Relaxed structures from a DFT study of BF3 adsorbed on Si(100)-(2×1), with one NH2 and one H on each dimer, and every NH2 on the same side of the row

They can include metastable forms and reference structures, such as a clean host or a free molecule. Learned potentials proposed many of the starting structures, and made any amorphous part.

A slab (BF3H28N4Si56), relaxed in r2SCAN+rVV10 with the first 32 atoms held:
92
Lattice="10.8715 0 0 0 10.8715 0 0 0 28" pbc="T T F"
H 0.806 0.806 5.006
H 6.239 0.804 5
H 1.912 1.912 5.006
H 7.35 1.914 5
H 3.524 3.524 5.006
H 8.957 3.522 5
H 4.63 4.63 5.006
H 10.068 4.632 5
H 0.804 6.239 5
H 6.242 6.242 5.006
H 7.348 7.348 5.006
H 1.914 7.35 5
H 3.522 8.957 5
H 8.959 8.959 5.006
H 4.632 10.068 5
H 10.066 10.066 5.006
Si 0 0 5.928
Si 5.436 0 5.928
Si 2.718 2.718 5.928
Si 8.154 2.718 5.928
Si 0 5.436 5.928
Si 5.436 5.436 5.928
Si 2.718 8.154 5.928
Si 8.154 8.154 5.928
Si 4.077 1.359 7.287
Si 9.513 1.359 7.287
Si 1.359 4.077 7.287
Si 6.795 4.077 7.287
Si 4.077 6.795 7.287
Si 9.513 6.795 7.287
Si 1.359 9.513 7.287
Si 6.795 9.513 7.287
Si 8.133 0.02 8.647
Si 5.464 2.688 8.64
Si 10.85 2.743 8.642
Si 8.179 5.418 8.642
Si 2.693 5.46 8.643
Si 5.412 8.177 8.643
Si 2.741 10.848 8.641
Si 0.013 8.139 8.651
Si 1.353 1.352 9.914
Si 4.08 4.07 9.905
Si 6.806 6.808 9.917
Si 9.504 9.516 9.945
Si 6.796 1.351 10.085
Si 9.52 4.087 10.078
Si 1.354 6.799 10.081
Si 4.071 9.508 10.08
Si 2.725 2.706 11.22
Si 5.453 5.425 11.209
Si 0.007 0.003 11.254
Si 8.141 8.158 11.273
Si 8.175 2.712 11.464
Si 10.87 5.451 11.491
Si 2.704 8.157 11.484
Si 5.443 10.844 11.481
Si 9.602 1.312 12.736
Si 3.998 1.399 12.701
Si 1.431 3.991 12.703
Si 6.753 4.15 12.695
Si 4.165 6.719 12.681
Si 9.446 6.881 12.757
Si 6.848 9.436 12.783
Si 1.277 9.581 12.754
Si 3.286 4.876 13.832
Si 4.973 3.18 13.879
Si 7.656 5.932 13.947
Si 2.211 0.503 13.952
Si 0.532 2.242 13.99
Si 5.909 7.598 13.986
Si 10.335 8.694 13.966
Si 8.661 10.411 13.968
F 0.633 5.899 15.227
F 2.243 7.555 15.184
H 2.612 0.141 15.347
H 5.297 2.863 15.309
H 8.009 5.531 15.345
H 10.62 8.405 15.399
N 8.436 0.034 15.625
N 0.306 2.829 15.609
N 2.932 5.295 15.602
N 5.288 7.734 15.612
H 10.834 3.777 15.703
H 4.381 8.177 15.711
H 7.756 0.755 15.824
B 1.784 6.405 15.826
H 3.79 5.655 16.028
H 2.66 4.452 16.109
H 10.711 2.217 16.266
H 5.909 8.052 16.344
H 8.397 10.19 16.337
F 1.629 6.591 17.174

A slab (BF3H28N4Si56), relaxed in r2SCAN+rVV10 with the first 32 atoms held:
92
Lattice="10.8715 0 0 0 10.8715 0 0 0 28" pbc="T T F"
H 0.806 0.806 5.006
H 6.239 0.804 5
H 1.912 1.912 5.006
H 7.35 1.914 5
H 3.524 3.524 5.006
H 8.957 3.522 5
H 4.63 4.63 5.006
H 10.068 4.632 5
H 0.804 6.239 5
H 6.242 6.242 5.006
H 7.348 7.348 5.006
H 1.914 7.35 5
H 3.522 8.957 5
H 8.959 8.959 5.006
H 4.632 10.068 5
H 10.066 10.066 5.006
Si 0 0 5.928
Si 5.436 0 5.928
Si 2.718 2.718 5.928
Si 8.154 2.718 5.928
Si 0 5.436 5.928
Si 5.436 5.436 5.928
Si 2.718 8.154 5.928
Si 8.154 8.154 5.928
Si 4.077 1.359 7.287
Si 9.513 1.359 7.287
Si 1.359 4.077 7.287
Si 6.795 4.077 7.287
Si 4.077 6.795 7.287
Si 9.513 6.795 7.287
Si 1.359 9.513 7.287
Si 6.795 9.513 7.287
Si 8.134 0.025 8.644
Si 5.466 2.699 8.641
Si 10.845 2.743 8.646
Si 8.167 5.416 8.648
Si 2.693 5.459 8.642
Si 0.024 8.133 8.641
Si 5.415 8.174 8.646
Si 2.74 10.843 8.641
Si 1.351 1.347 9.914
Si 4.091 4.089 9.912
Si 6.784 6.79 9.936
Si 9.511 9.509 9.919
Si 6.813 1.376 10.081
Si 9.503 4.078 10.084
Si 1.354 6.793 10.079
Si 4.074 9.507 10.081
Si 2.745 2.698 11.197
Si 8.167 8.139 11.238
Si 10.866 10.864 11.248
Si 5.421 5.441 11.273
Si 5.458 10.869 11.449
Si 8.158 2.734 11.511
Si 10.852 5.444 11.478
Si 2.721 8.132 11.482
Si 1.451 3.999 12.65
Si 4.045 1.43 12.692
Si 6.882 9.45 12.691
Si 1.276 9.551 12.713
Si 9.582 1.279 12.753
Si 6.725 4.173 12.761
Si 4.131 6.727 12.78
Si 9.435 6.87 12.762
Si 0.595 2.171 13.843
Si 2.268 0.461 13.875
Si 4.936 3.214 13.947
Si 3.191 4.88 13.961
Si 7.617 5.984 13.976
Si 5.947 7.704 13.959
Si 10.345 8.681 13.961
Si 8.609 10.4 13.992
F 9.219 3.613 14.765
H 2.6 0.147 15.304
H 5.272 2.828 15.352
H 7.901 5.712 15.412
H 10.749 8.3 15.351
N 8.027 0.056 15.513
N 0.419 2.698 15.612
N 2.558 5.002 15.598
N 5.714 8.24 15.605
H 1.754 5.606 15.738
H 1.211 3.33 15.813
H 5.01 8.946 15.779
H 8.386 0.859 16.01
B 9.914 3.476 15.967
H 7.498 10.297 16.098
H 0.512 1.902 16.24
H 3.222 5.166 16.343
H 5.678 7.537 16.331
F 10.258 4.699 16.497
F 9.216 2.669 16.85

A slab (H28N4Si56), relaxed in r2SCAN+rVV10 with the first 32 atoms held:
88
Lattice="10.8715 0 0 0 10.8715 0 0 0 28" pbc="T T F"
H 0.806 0.806 5.006
H 6.239 0.804 5
H 1.912 1.912 5.006
H 7.35 1.914 5
H 3.524 3.524 5.006
H 8.957 3.522 5
H 4.63 4.63 5.006
H 10.068 4.632 5
H 0.804 6.239 5
H 6.242 6.242 5.006
H 7.348 7.348 5.006
H 1.914 7.35 5
H 3.522 8.957 5
H 8.959 8.959 5.006
H 4.632 10.068 5
H 10.066 10.066 5.006
Si 0 0 5.928
Si 5.436 0 5.928
Si 2.718 2.718 5.928
Si 8.154 2.718 5.928
Si 0 5.436 5.928
Si 5.436 5.436 5.928
Si 2.718 8.154 5.928
Si 8.154 8.154 5.928
Si 4.077 1.359 7.287
Si 9.513 1.359 7.287
Si 1.359 4.077 7.287
Si 6.795 4.077 7.287
Si 4.077 6.795 7.287
Si 9.513 6.795 7.287
Si 1.359 9.513 7.287
Si 6.795 9.513 7.287
Si 8.13 0.023 8.645
Si 5.459 2.692 8.642
Si 10.849 2.742 8.643
Si 8.175 5.417 8.644
Si 2.695 5.459 8.644
Si 0.019 8.133 8.644
Si 5.413 8.177 8.644
Si 2.743 10.849 8.643
Si 1.361 1.359 9.917
Si 4.078 4.074 9.915
Si 6.797 6.8 9.923
Si 9.509 9.511 9.925
Si 6.792 1.355 10.084
Si 9.512 4.079 10.079
Si 1.357 6.797 10.081
Si 4.08 9.515 10.082
Si 2.726 2.711 11.236
Si 5.444 5.427 11.23
Si 0.007 10.867 11.233
Si 8.148 8.159 11.254
Si 8.16 2.712 11.474
Si 0.001 5.434 11.48
Si 2.721 8.154 11.476
Si 5.445 10.859 11.49
Si 9.603 1.293 12.716
Si 4.011 1.426 12.725
Si 1.442 4.005 12.716
Si 6.725 4.137 12.721
Si 4.151 6.713 12.708
Si 9.443 6.867 12.731
Si 1.292 9.585 12.728
Si 6.871 9.44 12.763
Si 2.208 0.513 13.94
Si 4.919 3.232 13.928
Si 7.646 5.935 13.935
Si 10.37 8.66 13.944
Si 0.513 2.238 13.964
Si 3.204 4.956 13.959
Si 5.92 7.624 13.968
Si 8.688 10.39 13.967
H 2.584 0.134 15.34
H 5.303 2.855 15.328
H 8.016 5.563 15.34
H 10.737 8.295 15.348
N 2.682 5.494 15.52
N 8.448 0.043 15.618
N 0.194 2.763 15.598
N 5.382 7.859 15.616
H 10.555 3.634 15.682
H 7.813 0.818 15.761
H 4.637 8.53 15.756
H 2.204 4.82 16.104
H 3.352 6.03 16.058
H 10.627 2.072 16.197
H 6.091 8 16.323
H 8.266 10.204 16.313
